Relaxed structures from a DFT study of the reaction N-H* + HfCl4 → N-HfCl3* + HCl (first ligand exchange) on β-Si3N4(10-10) with 4.5 NH2 and 4.5 NH per nm²

They can include metastable forms and reference structures, such as a clean host or a free molecule. Learned potentials proposed many of the starting structures, and made any amorphous part.

A slab (H30N54Si36), relaxed in r2SCAN+rVV10 with the first 48 atoms held:
120
Lattice="11.5584 0 0 -1.5723 11.451 0 0 0 25" pbc="T T F"
H 10.957 0.417 6
H 8.768 2.325 6
H 6.58 4.234 6
H 4.391 6.142 6
H 2.203 8.051 6
H 0.014 9.96 6
H 4.838 0.961 7.159
H 2.649 2.869 7.159
H 0.461 4.778 7.159
H 9.831 6.686 7.159
H 7.642 8.595 7.159
H 5.454 10.504 7.159
Si 10.872 0.317 7.477
Si 8.683 2.225 7.477
Si 6.495 4.134 7.477
Si 4.306 6.042 7.477
Si 2.118 7.951 7.477
Si -0.071 9.859 7.477
N 5.232 0.477 7.955
N 9.247 0.663 7.975
N 3.044 2.386 7.955
N 7.058 2.571 7.975
N 0.855 4.294 7.955
N 4.87 4.48 7.975
N 10.225 6.203 7.955
N 2.681 6.388 7.975
N 8.037 8.111 7.955
N 0.493 8.297 7.975
N 5.848 10.02 7.955
N 9.863 10.205 7.975
N 0.355 1.511 8.179
N 9.725 3.42 8.179
N 7.536 5.328 8.179
N 5.348 7.237 8.179
N 3.159 9.145 8.179
N 0.971 11.054 8.179
Si 1.998 1.187 8.629
Si -0.191 3.095 8.629
Si 9.18 5.003 8.629
Si 6.991 6.912 8.629
Si 4.803 8.82 8.629
Si 2.614 10.729 8.629
Si 6.138 1.516 8.997
Si 3.95 3.425 8.997
Si 1.761 5.333 8.997
Si -0.427 7.242 8.997
Si 8.943 9.15 8.997
Si 6.754 11.059 8.997
N 7.25 0.599 9.944
N 5.062 2.508 9.944
N 2.873 4.416 9.944
N 0.685 6.325 9.944
N 10.055 8.233 9.944
N 7.866 10.142 9.944
N 2.126 1.267 10.358
N -0.063 3.176 10.358
N 9.307 5.084 10.359
N 7.119 6.993 10.358
N 4.93 8.901 10.358
N 2.742 10.809 10.358
Si 3.241 0.343 11.31
Si 1.052 2.252 11.309
Si 10.422 4.16 11.309
Si 8.234 6.069 11.31
Si 6.045 7.977 11.31
Si 3.857 9.886 11.309
Si 7.369 0.724 11.67
Si 5.181 2.633 11.67
Si 2.992 4.541 11.67
Si 0.804 6.45 11.67
Si 10.174 8.358 11.67
Si 7.985 10.267 11.67
N 9.002 0.39 12.145
N 6.814 2.299 12.145
N 4.626 4.208 12.145
N 2.437 6.116 12.144
N 0.249 8.025 12.144
N 9.619 9.933 12.144
N 4.142 1.418 12.308
N 1.954 3.327 12.308
N -0.234 5.235 12.308
N 9.136 7.143 12.308
N 6.947 9.052 12.307
N 4.759 10.961 12.307
N 0.158 1.21 12.369
N 9.529 3.118 12.369
N 7.34 5.027 12.369
N 5.152 6.935 12.369
N 2.963 8.844 12.369
N 0.775 10.752 12.369
Si 10.087 1.543 12.844
Si 7.899 3.452 12.845
Si 5.71 5.36 12.845
Si 3.522 7.268 12.845
Si 1.333 9.177 12.845
Si -0.855 11.086 12.845
H 4.525 0.96 13.125
H 2.339 2.867 13.124
H 0.152 4.775 13.123
H 9.522 6.683 13.123
H 7.329 8.595 13.126
H 5.141 10.503 13.126
N 10.036 1.282 14.554
N 7.848 3.191 14.554
N 5.659 5.099 14.554
N 3.47 7.007 14.554
N 1.281 8.915 14.554
N -0.906 10.826 14.554
H 9.126 1.521 14.938
H 6.939 3.432 14.938
H 4.75 5.34 14.938
H 2.56 7.247 14.938
H 0.371 9.155 14.938
H 9.744 11.069 14.939
H 10.74 1.796 15.071
H 8.554 3.702 15.07
H 6.365 5.612 15.07
H 4.175 7.521 15.071
H 1.986 9.428 15.071
H -0.199 11.336 15.07

A slab (Cl4H30HfN54Si36), relaxed in r2SCAN+rVV10 with the first 48 atoms held:
125
Lattice="11.5584 0 0 -1.5723 11.451 0 0 0 25" pbc="T T F"
H 10.957 0.417 6
H 8.768 2.325 6
H 6.58 4.234 6
H 4.391 6.142 6
H 2.203 8.051 6
H 0.014 9.96 6
H 4.838 0.961 7.159
H 2.649 2.869 7.159
H 0.461 4.778 7.159
H 9.831 6.686 7.159
H 7.642 8.595 7.159
H 5.454 10.504 7.159
Si 10.872 0.317 7.477
Si 8.683 2.225 7.477
Si 6.495 4.134 7.477
Si 4.306 6.042 7.477
Si 2.118 7.951 7.477
Si -0.071 9.859 7.477
N 5.232 0.477 7.955
N 9.247 0.663 7.975
N 3.044 2.386 7.955
N 7.058 2.571 7.975
N 0.855 4.294 7.955
N 4.87 4.48 7.975
N 10.225 6.203 7.955
N 2.681 6.388 7.975
N 8.037 8.111 7.955
N 0.493 8.297 7.975
N 5.848 10.02 7.955
N 9.863 10.205 7.975
N 0.355 1.511 8.179
N 9.725 3.42 8.179
N 7.536 5.328 8.179
N 5.348 7.237 8.179
N 3.159 9.145 8.179
N 0.971 11.054 8.179
Si 1.998 1.187 8.629
Si -0.191 3.095 8.629
Si 9.18 5.003 8.629
Si 6.991 6.912 8.629
Si 4.803 8.82 8.629
Si 2.614 10.729 8.629
Si 6.138 1.516 8.997
Si 3.95 3.425 8.997
Si 1.761 5.333 8.997
Si -0.427 7.242 8.997
Si 8.943 9.15 8.997
Si 6.754 11.059 8.997
N 7.252 0.6 9.946
N 5.061 2.507 9.947
N 2.873 4.413 9.94
N 0.685 6.322 9.946
N 10.065 8.238 9.952
N 7.872 10.143 9.95
N 2.121 1.28 10.355
N -0.066 3.195 10.358
N 9.284 5.078 10.353
N 7.099 6.989 10.355
N 4.933 8.91 10.356
N 2.744 10.822 10.356
Si 3.261 0.381 11.299
Si 1.059 2.281 11.307
Si 10.421 4.181 11.312
Si 8.228 6.076 11.308
Si 6.052 7.993 11.313
Si 3.876 9.91 11.305
Si 7.382 0.747 11.672
Si 5.2 2.654 11.672
Si 3.007 4.547 11.66
Si 0.814 6.457 11.668
Si 10.182 8.358 11.684
Si 7.995 10.279 11.678
N 9.02 0.412 12.14
N 6.836 2.33 12.136
N 4.64 4.231 12.143
N 2.456 6.125 12.117
N 0.277 8.038 12.164
N 9.638 9.944 12.166
N 4.156 1.445 12.296
N 1.974 3.339 12.291
N -0.23 5.26 12.278
N 9.135 7.155 12.268
N 6.952 9.072 12.3
N 4.767 10.987 12.296
N 0.163 1.243 12.374
N 9.538 3.156 12.396
N 7.341 5.063 12.403
N 5.155 6.971 12.398
N 2.977 8.867 12.367
N 0.782 10.79 12.359
Si 3.511 7.283 12.825
Si 1.34 9.226 12.801
Si -0.849 11.121 12.809
Si 10.084 1.575 12.852
Si 7.903 3.482 12.876
Si 5.708 5.386 12.863
H 4.381 1.097 13.218
H 2.228 2.971 13.196
H 7.187 8.726 13.221
H 5.03 10.615 13.199
H -0.328 5.175 13.279
H 9.176 6.981 13.264
N 3.236 7.078 14.521
N 10.028 1.269 14.552
N 7.856 3.185 14.568
N 5.634 5.096 14.559
N 1.332 9.194 14.572
N -0.886 11.037 14.58
H 2.795 6.233 14.849
H 1.806 8.313 14.831
H 9.706 11.302 14.838
H 1.245 0.38 14.905
H 9.087 1.321 14.928
H 2.006 9.91 14.858
H 6.957 3.403 14.983
H 4.727 5.021 14.991
H 10.61 1.864 15.132
H 8.578 3.633 15.118
H 6.247 5.637 15.156
H 3.877 7.433 15.216
Cl 9.951 7.916 15.303
Hf -0.173 9.617 16.262
Cl 2.971 0.038 16.627
Cl 1.064 8.093 17.59
Cl 9.712 10.547 17.646

A slab (Cl4H30HfN54Si36), relaxed in r2SCAN+rVV10 with the first 48 atoms held:
125
Lattice="11.5584 0 0 -1.5723 11.451 0 0 0 25" pbc="T T F"
H 10.957 0.417 6
H 8.768 2.325 6
H 6.58 4.234 6
H 4.391 6.142 6
H 2.203 8.051 6
H 0.014 9.96 6
H 4.838 0.961 7.159
H 2.649 2.869 7.159
H 0.461 4.778 7.159
H 9.831 6.686 7.159
H 7.642 8.595 7.159
H 5.454 10.504 7.159
Si 10.872 0.317 7.477
Si 8.683 2.225 7.477
Si 6.495 4.134 7.477
Si 4.306 6.042 7.477
Si 2.118 7.951 7.477
Si -0.071 9.859 7.477
N 5.232 0.477 7.955
N 9.247 0.663 7.975
N 3.044 2.386 7.955
N 7.058 2.571 7.975
N 0.855 4.294 7.955
N 4.87 4.48 7.975
N 10.225 6.203 7.955
N 2.681 6.388 7.975
N 8.037 8.111 7.955
N 0.493 8.297 7.975
N 5.848 10.02 7.955
N 9.863 10.205 7.975
N 0.355 1.511 8.179
N 9.725 3.42 8.179
N 7.536 5.328 8.179
N 5.348 7.237 8.179
N 3.159 9.145 8.179
N 0.971 11.054 8.179
Si 1.998 1.187 8.629
Si -0.191 3.095 8.629
Si 9.18 5.003 8.629
Si 6.991 6.912 8.629
Si 4.803 8.82 8.629
Si 2.614 10.729 8.629
Si 6.138 1.516 8.997
Si 3.95 3.425 8.997
Si 1.761 5.333 8.997
Si -0.427 7.242 8.997
Si 8.943 9.15 8.997
Si 6.754 11.059 8.997
N 7.249 0.597 9.95
N 5.064 2.511 9.946
N 2.875 4.413 9.938
N 0.686 6.326 9.945
N 7.867 10.14 9.947
N 10.062 8.236 9.951
N 2.127 1.283 10.355
N -0.068 3.185 10.354
N 9.294 5.085 10.355
N 7.118 7.001 10.357
N 4.928 8.906 10.358
N 2.741 10.816 10.357
Si 3.255 0.376 11.303
Si 1.057 2.275 11.309
Si 10.424 4.174 11.31
Si 8.245 6.087 11.314
Si 6.065 8.001 11.31
Si 3.882 9.92 11.306
Si 7.389 0.749 11.677
Si 5.2 2.649 11.671
Si 3.006 4.548 11.654
Si 0.807 6.455 11.669
Si 10.186 8.374 11.679
Si 8 10.29 11.673
N 9.027 0.42 12.139
N 6.835 2.33 12.147
N 4.641 4.23 12.141
N 2.461 6.135 12.099
N 9.64 9.957 12.14
N 0.277 8.043 12.164
N 4.157 1.442 12.3
N 1.971 3.348 12.282
N -0.227 5.253 12.275
N 9.151 7.164 12.294
N 6.957 9.082 12.288
N 4.767 10.993 12.3
N 0.175 1.246 12.387
N 9.54 3.15 12.39
N 7.351 5.065 12.398
N 5.168 6.968 12.392
N 2.985 8.876 12.382
N 0.785 10.788 12.366
Si 3.523 7.295 12.778
Si 1.349 9.219 12.805
Si -0.851 11.119 12.844
Si 10.099 1.573 12.869
Si 7.913 3.482 12.871
Si 5.717 5.378 12.853
H 4.456 1.039 13.177
H 2.151 3.03 13.223
H 9.332 6.857 13.24
H 4.94 10.674 13.244
H -0.179 5.076 13.269
H 7.081 8.814 13.254
N 5.62 5.103 14.545
N 3.35 6.989 14.522
N -0.903 10.826 14.549
N 10.053 1.275 14.561
N 7.884 3.194 14.567
H 3.056 6.019 14.616
N 1.324 9.191 14.58
H 0.351 9.445 14.836
H 1.866 10.016 14.851
H 9.713 10.896 14.92
H 9.142 1.455 14.97
H 6.99 3.378 15.003
H 4.812 4.719 15.008
H 4.268 7.036 14.961
H 10.751 1.759 15.113
H 8.608 3.655 15.104
H -0.325 11.437 15.117
H 6.225 5.57 15.204
Cl 0.404 6.28 15.451
Cl 3.913 9.483 16.239
Hf 2.087 7.855 16.26
Cl 3.252 6.228 17.554
Cl 0.699 9.025 17.76

A slab (Cl4H30HfN54Si36), relaxed in r2SCAN+rVV10 with the first 48 atoms held:
125
Lattice="11.5584 0 0 -1.5723 11.451 0 0 0 25" pbc="T T F"
H 10.956 0.417 6
H 8.768 2.326 6
H 6.58 4.234 6
H 4.391 6.142 6
H 2.203 8.051 6
H 0.014 9.96 6
H 4.838 0.961 7.159
H 2.649 2.87 7.159
H 0.461 4.778 7.159
H 9.831 6.686 7.159
H 7.642 8.595 7.159
H 5.454 10.504 7.159
Si 10.872 0.317 7.477
Si 8.683 2.225 7.477
Si 6.495 4.134 7.477
Si 4.306 6.042 7.477
Si 2.118 7.951 7.477
Si -0.071 9.859 7.477
N 5.232 0.477 7.956
N 9.247 0.663 7.975
N 3.044 2.386 7.956
N 7.058 2.571 7.975
N 0.855 4.294 7.956
N 4.87 4.48 7.975
N 10.225 6.203 7.956
N 2.681 6.388 7.975
N 8.037 8.111 7.956
N 0.493 8.297 7.975
N 5.848 10.02 7.956
N 9.863 10.205 7.975
N 0.355 1.511 8.179
N 9.725 3.42 8.179
N 7.536 5.328 8.179
N 5.348 7.237 8.179
N 3.159 9.145 8.179
N 0.971 11.054 8.179
Si 1.998 1.186 8.629
Si -0.19 3.095 8.629
Si 9.18 5.004 8.629
Si 6.991 6.912 8.629
Si 4.802 8.82 8.629
Si 2.614 10.729 8.629
Si 6.138 1.516 8.997
Si 3.95 3.425 8.997
Si 1.761 5.333 8.997
Si -0.427 7.242 8.997
Si 8.943 9.15 8.997
Si 6.754 11.059 8.997
N 7.251 0.597 9.946
N 0.686 6.326 9.946
N 10.055 8.233 9.947
N 7.867 10.139 9.94
N 5.072 2.513 9.952
N 2.879 4.418 9.95
N 2.107 1.264 10.355
N -0.059 3.184 10.356
N 9.309 5.095 10.357
N 7.115 7.005 10.355
N 4.926 8.917 10.357
N 2.722 10.806 10.354
Si 3.235 0.351 11.308
Si 1.059 2.266 11.314
Si 10.442 4.184 11.305
Si 8.253 6.105 11.299
Si 6.051 8.005 11.307
Si 3.855 9.905 11.312
Si 7.38 0.731 11.668
Si 5.19 2.633 11.684
Si 3.001 4.553 11.678
Si 0.817 6.473 11.672
Si 10.193 8.378 11.672
Si 7.999 10.271 11.66
N 9.022 0.399 12.117
N 2.454 6.137 12.141
N 0.27 8.055 12.138
N 9.633 9.956 12.141
N 6.844 2.314 12.163
N 4.645 4.219 12.165
N 4.141 1.431 12.268
N 1.959 3.346 12.3
N -0.226 5.262 12.297
N 9.148 7.17 12.297
N 6.964 9.066 12.293
N 4.766 10.983 12.277
N 0.162 1.245 12.4
N 9.543 3.14 12.367
N 7.347 5.064 12.36
N 5.156 6.967 12.374
N 2.972 8.879 12.394
N 0.776 10.787 12.402
Si 10.077 1.556 12.827
Si 7.907 3.5 12.802
Si 5.716 5.394 12.81
Si 3.519 7.3 12.852
Si 1.338 9.207 12.876
Si -0.858 11.111 12.863
H 2.195 2.999 13.22
H 0.036 4.89 13.199
H 9.386 6.81 13.211
H 7.236 8.681 13.187
H 4.198 1.244 13.26
H 4.741 10.835 13.276
N 9.801 1.348 14.521
N 7.904 3.476 14.572
N 5.676 5.305 14.58
N 3.466 6.998 14.553
N 1.291 8.911 14.568
N -0.933 10.817 14.557
H 9.337 0.515 14.848
H 8.383 2.599 14.835
H 4.709 5.569 14.839
H 8.573 4.2 14.853
H 6.234 6.098 14.91
H 2.527 7.064 14.932
H 0.391 9.123 14.982
H 9.717 10.745 14.985
H 4.057 7.588 15.128
H 2.009 9.371 15.114
H 10.433 1.703 15.224
H -0.321 11.354 15.157
Cl 4.993 2.159 15.299
Hf 6.394 3.884 16.262
Cl 7.948 5.767 16.638
Cl 7.646 2.373 17.592
Cl 4.7 4.795 17.633

A slab (H30N54Si36), relaxed in r2SCAN+rVV10 with the first 48 atoms held:
120
Lattice="11.5584 0 0 -1.5723 11.451 0 0 0 25" pbc="T T F"
H 10.956 0.417 6
H 8.768 2.326 6
H 6.58 4.234 6
H 4.391 6.142 6
H 2.203 8.051 6
H 0.014 9.96 6
H 4.838 0.961 7.159
H 2.649 2.87 7.159
H 0.461 4.778 7.159
H 9.831 6.686 7.159
H 7.642 8.595 7.159
H 5.454 10.504 7.159
Si 10.872 0.317 7.477
Si 8.683 2.225 7.477
Si 6.495 4.134 7.477
Si 4.306 6.042 7.477
Si 2.118 7.951 7.477
Si -0.071 9.859 7.477
N 5.232 0.477 7.956
N 9.247 0.663 7.975
N 3.044 2.386 7.956
N 7.058 2.571 7.975
N 0.855 4.294 7.956
N 4.87 4.48 7.975
N 10.225 6.203 7.956
N 2.681 6.388 7.975
N 8.037 8.111 7.956
N 0.493 8.297 7.975
N 5.848 10.02 7.956
N 9.863 10.205 7.975
N 0.355 1.511 8.179
N 9.725 3.42 8.179
N 7.536 5.328 8.179
N 5.348 7.237 8.179
N 3.159 9.145 8.179
N 0.971 11.054 8.179
Si 1.998 1.186 8.629
Si -0.19 3.095 8.629
Si 9.18 5.004 8.629
Si 6.991 6.912 8.629
Si 4.802 8.82 8.629
Si 2.614 10.729 8.629
Si 6.138 1.516 8.997
Si 3.95 3.425 8.997
Si 1.761 5.333 8.997
Si -0.427 7.242 8.997
Si 8.943 9.15 8.997
Si 6.754 11.059 8.997
N 7.249 0.598 9.945
N 5.061 2.508 9.947
N 2.874 4.415 9.943
N 0.685 6.328 9.944
N 10.059 8.235 9.948
N 7.864 10.14 9.944
N 2.127 1.272 10.355
N -0.061 3.181 10.357
N 9.308 5.087 10.358
N 7.116 6.992 10.359
N 4.928 8.898 10.358
N 2.741 10.807 10.357
Si 3.237 0.341 11.305
Si 1.048 2.249 11.306
Si 10.42 4.161 11.308
Si 8.234 6.071 11.309
Si 6.043 7.978 11.311
Si 3.855 9.881 11.311
Si 7.366 0.72 11.672
Si 5.179 2.627 11.674
Si 2.989 4.529 11.667
Si 0.796 6.455 11.67
Si 10.182 8.36 11.679
Si 7.981 10.262 11.672
N 8.998 0.386 12.146
N 6.811 2.296 12.149
N 2.427 6.099 12.135
N 9.612 9.93 12.147
N 4.621 4.203 12.154
N 0.259 8.027 12.17
N 4.133 1.417 12.307
N 1.949 3.319 12.316
N -0.234 5.231 12.312
N 9.143 7.139 12.308
N 6.945 9.047 12.307
N 0.758 10.749 12.341
N 4.751 10.96 12.301
N 0.15 1.206 12.354
N 9.525 3.115 12.361
N 7.338 5.026 12.364
N 5.144 6.937 12.374
N 2.965 8.831 12.369
Si 10.084 1.54 12.839
Si 7.898 3.45 12.841
Si 5.71 5.36 12.845
Si 3.505 7.254 12.817
Si -0.861 11.085 12.836
Si 1.344 9.209 12.873
H 4.485 0.97 13.144
H 2.378 2.824 13.088
H 0.199 4.733 13.081
H 9.526 6.676 13.123
H 7.315 8.601 13.136
H 5.07 10.548 13.168
N 10.044 1.283 14.549
N 3.388 6.924 14.514
N -0.891 10.834 14.541
N 7.857 3.19 14.55
N 5.69 5.107 14.557
N 1.396 9.211 14.585
H 9.138 1.523 14.941
H 6.95 3.424 14.943
H 2.506 6.6 14.881
H 9.771 11.08 14.948
H 4.797 5.361 14.961
H 2.037 8.579 15.029
H -0.152 11.307 15.048
H 10.756 1.791 15.06
H 8.565 3.702 15.063
H 6.418 5.61 15.05
H 0.516 9.299 15.073
H 3.897 7.471 15.193

A slab (Cl3H29HfN54Si36), relaxed in r2SCAN+rVV10 with the first 48 atoms held:
123
Lattice="11.5584 0 0 -1.5723 11.451 0 0 0 25" pbc="T T F"
H 10.957 0.417 6
H 8.768 2.325 6
H 6.58 4.234 6
H 4.391 6.142 6
H 2.203 8.051 6
H 0.014 9.96 6
H 4.838 0.961 7.159
H 2.649 2.869 7.159
H 0.461 4.778 7.159
H 9.831 6.686 7.159
H 7.642 8.595 7.159
H 5.454 10.504 7.159
Si 10.872 0.317 7.477
Si 8.683 2.225 7.477
Si 6.495 4.134 7.477
Si 4.306 6.042 7.477
Si 2.118 7.951 7.477
Si -0.071 9.859 7.477
N 5.232 0.477 7.955
N 9.247 0.663 7.975
N 3.044 2.386 7.955
N 7.058 2.571 7.975
N 0.855 4.294 7.955
N 4.87 4.48 7.975
N 10.225 6.203 7.955
N 2.681 6.388 7.975
N 8.037 8.111 7.955
N 0.493 8.297 7.975
N 5.848 10.02 7.955
N 9.863 10.205 7.975
N 0.355 1.511 8.179
N 9.725 3.42 8.179
N 7.536 5.328 8.179
N 5.348 7.237 8.179
N 3.159 9.145 8.179
N 0.971 11.054 8.179
Si 1.998 1.187 8.629
Si -0.191 3.095 8.629
Si 9.18 5.003 8.629
Si 6.991 6.912 8.629
Si 4.803 8.82 8.629
Si 2.614 10.729 8.629
Si 6.138 1.516 8.997
Si 3.95 3.425 8.997
Si 1.761 5.333 8.997
Si -0.427 7.242 8.997
Si 8.943 9.15 8.997
Si 6.754 11.059 8.997
N 7.259 0.596 9.949
N 5.062 2.502 9.937
N 2.876 4.415 9.943
N 0.692 6.328 9.947
N 10.059 8.233 9.941
N 7.873 10.146 9.948
N 2.103 1.268 10.359
N -0.08 3.188 10.358
N 9.294 5.102 10.36
N 7.112 7.014 10.362
N 4.916 8.917 10.356
N 2.709 10.816 10.357
Si 3.255 0.389 11.311
Si 1.061 2.293 11.306
Si 10.428 4.201 11.313
Si 8.236 6.102 11.321
Si 6.048 8.011 11.316
Si 3.857 9.917 11.308
Si 7.387 0.739 11.676
Si 5.206 2.654 11.653
Si 3.015 4.559 11.668
Si 0.841 6.473 11.672
Si 10.205 8.368 11.659
Si 8.003 10.295 11.67
N 6.841 2.325 12.121
N 4.662 4.231 12.118
N 2.482 6.14 12.149
N 0.292 8.063 12.127
N 9.661 9.961 12.108
N 9.035 0.425 12.175
N 4.166 1.458 12.273
N 1.965 3.362 12.281
N -0.212 5.271 12.294
N 9.168 7.169 12.288
N 6.975 9.083 12.276
N 4.774 10.983 12.279
N 0.162 1.265 12.39
N 9.527 3.185 12.398
N 7.344 5.084 12.421
N 5.16 6.993 12.408
N 2.957 8.897 12.378
N 0.797 10.846 12.462
Si -0.87 11.144 12.796
Si 10.09 1.614 12.865
Si 7.881 3.491 12.852
Si 5.688 5.407 12.855
Si 3.512 7.337 12.871
Si 1.333 9.23 12.873
H 2.107 3.055 13.238
H 0.045 4.895 13.197
H 9.374 6.833 13.217
H 4.191 1.289 13.27
H 6.831 9.027 13.274
H 4.556 10.987 13.268
N 7.732 3.139 14.534
N 5.376 5.211 14.539
N 10.133 1.433 14.593
N 3.26 7.296 14.578
N 1.167 9.254 14.574
N -1.015 10.935 14.577
H -1.34 9.989 14.763
H 11.363 0.132 14.884
H 6.856 2.75 14.851
H 5.125 4.291 14.867
H 9.225 1.594 15.016
H 10.787 2.086 15.02
H 3.632 6.455 15.005
H 1.509 8.407 15.027
H 3.646 8.1 15.062
H 8.102 3.774 15.226
H 5.961 5.677 15.218
Cl 2.147 1.991 15.323
Cl 4.981 0.083 15.439
Hf 1.028 11.029 15.513
Cl 0.571 10.428 17.707

A slab (Cl3H29HfN54Si36), relaxed in r2SCAN+rVV10 with the first 48 atoms held:
123
Lattice="11.5584 0 0 -1.5723 11.451 0 0 0 25" pbc="T T F"
H 10.957 0.417 6
H 8.768 2.325 6
H 6.58 4.234 6
H 4.391 6.142 6
H 2.203 8.051 6
H 0.014 9.96 6
H 4.838 0.961 7.159
H 2.649 2.869 7.159
H 0.461 4.778 7.159
H 9.831 6.686 7.159
H 7.642 8.595 7.159
H 5.454 10.504 7.159
Si 10.872 0.317 7.477
Si 8.683 2.225 7.477
Si 6.495 4.134 7.477
Si 4.306 6.042 7.477
Si 2.118 7.951 7.477
Si -0.071 9.859 7.477
N 5.232 0.477 7.955
N 9.247 0.663 7.975
N 3.044 2.386 7.955
N 7.058 2.571 7.975
N 0.855 4.294 7.955
N 4.87 4.48 7.975
N 10.225 6.203 7.955
N 2.681 6.388 7.975
N 8.037 8.111 7.955
N 0.493 8.297 7.975
N 5.848 10.02 7.955
N 9.863 10.205 7.975
N 0.355 1.511 8.179
N 9.725 3.42 8.179
N 7.536 5.328 8.179
N 5.348 7.237 8.179
N 3.159 9.145 8.179
N 0.971 11.054 8.179
Si 1.998 1.187 8.629
Si -0.191 3.095 8.629
Si 9.18 5.003 8.629
Si 6.991 6.912 8.629
Si 4.803 8.82 8.629
Si 2.614 10.729 8.629
Si 6.138 1.516 8.997
Si 3.95 3.425 8.997
Si 1.761 5.333 8.997
Si -0.427 7.242 8.997
Si 8.943 9.15 8.997
Si 6.754 11.059 8.997
N 5.063 2.501 9.937
N 2.874 4.414 9.942
N 0.692 6.328 9.947
N 10.059 8.234 9.94
N 7.873 10.146 9.948
N 7.258 0.597 9.95
N 2.106 1.267 10.359
N -0.079 3.186 10.358
N 9.296 5.1 10.36
N 7.114 7.013 10.362
N 4.917 8.915 10.356
N 2.71 10.813 10.357
Si 3.256 0.386 11.312
Si 1.062 2.29 11.306
Si 10.429 4.198 11.313
Si 8.236 6.1 11.321
Si 6.048 8.007 11.316
Si 3.857 9.914 11.308
Si 7.385 0.738 11.679
Si 5.204 2.652 11.654
Si 3.013 4.558 11.666
Si 0.841 6.471 11.672
Si 10.203 8.366 11.659
Si 8.002 10.293 11.669
N 6.839 2.325 12.131
N 4.658 4.229 12.112
N 2.481 6.138 12.149
N 0.29 8.061 12.127
N 9.659 9.959 12.108
N 9.033 0.423 12.173
N 4.165 1.456 12.275
N 1.962 3.361 12.282
N -0.214 5.27 12.298
N 9.168 7.165 12.293
N 6.975 9.08 12.275
N 4.772 10.983 12.278
N 0.163 1.261 12.389
N 9.53 3.18 12.398
N 7.343 5.08 12.416
N 5.161 6.986 12.407
N 2.958 8.892 12.378
N 0.798 10.841 12.46
Si -0.869 11.14 12.796
Si 10.09 1.608 12.864
Si 7.886 3.49 12.854
Si 5.688 5.399 12.85
Si 3.514 7.334 12.871
Si 1.334 9.226 12.873
H 2.122 3.042 13.232
H 0.073 4.873 13.182
H 9.442 6.779 13.186
H 4.238 1.246 13.263
H 6.885 8.98 13.275
H 4.582 10.96 13.273
N 7.777 3.156 14.543
N 5.379 5.174 14.531
N 10.128 1.415 14.591
N 3.271 7.293 14.579
N 1.168 9.246 14.574
N -1.011 10.928 14.577
H 5.033 4.275 14.833
H -1.334 9.982 14.76
H 11.364 0.123 14.883
H 6.872 2.893 14.905
H 9.216 1.559 15.011
H 10.771 2.071 15.029
H 3.651 6.457 15.008
H 1.515 8.401 15.025
H 3.651 8.102 15.06
H 8.236 3.78 15.192
H 5.979 5.58 15.232
Cl 2.152 1.984 15.326
Cl 4.983 0.064 15.439
Hf 1.03 11.021 15.515
Cl 0.572 10.42 17.708

A slab (Cl3H29HfN54Si36), relaxed in r2SCAN+rVV10 with the first 48 atoms held:
123
Lattice="11.5584 0 0 -1.5723 11.451 0 0 0 25" pbc="T T F"
H 10.957 0.417 6
H 8.768 2.325 6
H 6.58 4.234 6
H 4.391 6.142 6
H 2.203 8.051 6
H 0.014 9.96 6
H 4.838 0.961 7.159
H 2.649 2.869 7.159
H 0.461 4.778 7.159
H 9.831 6.686 7.159
H 7.642 8.595 7.159
H 5.454 10.504 7.159
Si 10.872 0.317 7.477
Si 8.683 2.225 7.477
Si 6.495 4.134 7.477
Si 4.306 6.042 7.477
Si 2.118 7.951 7.477
Si -0.071 9.859 7.477
N 5.232 0.477 7.955
N 9.247 0.663 7.975
N 3.044 2.386 7.955
N 7.058 2.571 7.975
N 0.855 4.294 7.955
N 4.87 4.48 7.975
N 10.225 6.203 7.955
N 2.681 6.388 7.975
N 8.037 8.111 7.955
N 0.493 8.297 7.975
N 5.848 10.02 7.955
N 9.863 10.205 7.975
N 0.355 1.511 8.179
N 9.725 3.42 8.179
N 7.536 5.328 8.179
N 5.348 7.237 8.179
N 3.159 9.145 8.179
N 0.971 11.054 8.179
Si 1.998 1.187 8.629
Si -0.191 3.095 8.629
Si 9.18 5.003 8.629
Si 6.991 6.912 8.629
Si 4.803 8.82 8.629
Si 2.614 10.729 8.629
Si 6.138 1.516 8.997
Si 3.95 3.425 8.997
Si 1.761 5.333 8.997
Si -0.427 7.242 8.997
Si 8.943 9.15 8.997
Si 6.754 11.059 8.997
N 7.251 0.594 9.937
N 5.064 2.511 9.947
N 2.885 4.423 9.949
N 0.687 6.324 9.942
N 10.06 8.233 9.946
N 7.871 10.138 9.944
N 2.115 1.282 10.358
N -0.071 3.191 10.361
N 9.303 5.101 10.359
N 7.103 7.002 10.357
N 4.899 8.9 10.357
N 2.728 10.81 10.359
Si 3.246 0.372 11.31
Si 1.058 2.283 11.317
Si 10.427 4.189 11.318
Si 8.248 6.105 11.313
Si 6.057 8.015 11.304
Si 3.875 9.929 11.312
Si 7.396 0.745 11.653
Si 5.201 2.646 11.673
Si 3.022 4.555 11.672
Si 0.818 6.477 11.66
Si 10.2 8.394 11.67
Si 8.008 10.287 11.67
N 9.031 0.421 12.128
N 6.847 2.323 12.111
N 2.468 6.151 12.117
N 0.295 8.067 12.121
N 9.65 9.974 12.143
N 4.665 4.232 12.177
N 4.153 1.446 12.289
N 1.977 3.356 12.299
N -0.204 5.262 12.279
N 9.167 7.179 12.275
N 6.969 9.079 12.271
N 4.787 10.997 12.275
N 0.166 1.266 12.408
N 9.538 3.173 12.421
N 7.36 5.078 12.401
N 5.156 6.99 12.391
N 0.779 10.799 12.379
N 3.004 8.923 12.463
Si 7.883 3.487 12.849
Si 3.524 7.315 12.801
Si 10.083 1.578 12.859
Si 5.723 5.423 12.864
Si 1.327 9.237 12.871
Si -0.845 11.134 12.869
H 4.329 1.12 13.234
H 2.258 2.957 13.185
H -0.096 5.001 13.247
H 9.031 7.122 13.273
H 6.771 9.059 13.264
H 4.858 10.787 13.262
N 9.969 1.241 14.546
N 7.569 3.259 14.529
N 5.549 5.431 14.595
N 3.355 7.147 14.583
N 1.375 9.061 14.571
N -0.849 10.857 14.573
H 7.212 2.362 14.823
H 2.468 6.691 14.78
H 9.066 0.98 14.911
H 4.105 6.496 14.89
H 5.826 4.547 15.01
H 6.129 6.152 15.019
H 0.488 9.288 15.02
H 9.819 11.087 15.001
H -0.114 11.35 15.069
H 10.445 1.844 15.202
H 8.179 3.648 15.232
Cl 5.599 9.117 15.296
Cl 4.842 0.167 15.475
Hf 3.147 9.191 15.512
Cl 2.63 8.626 17.703
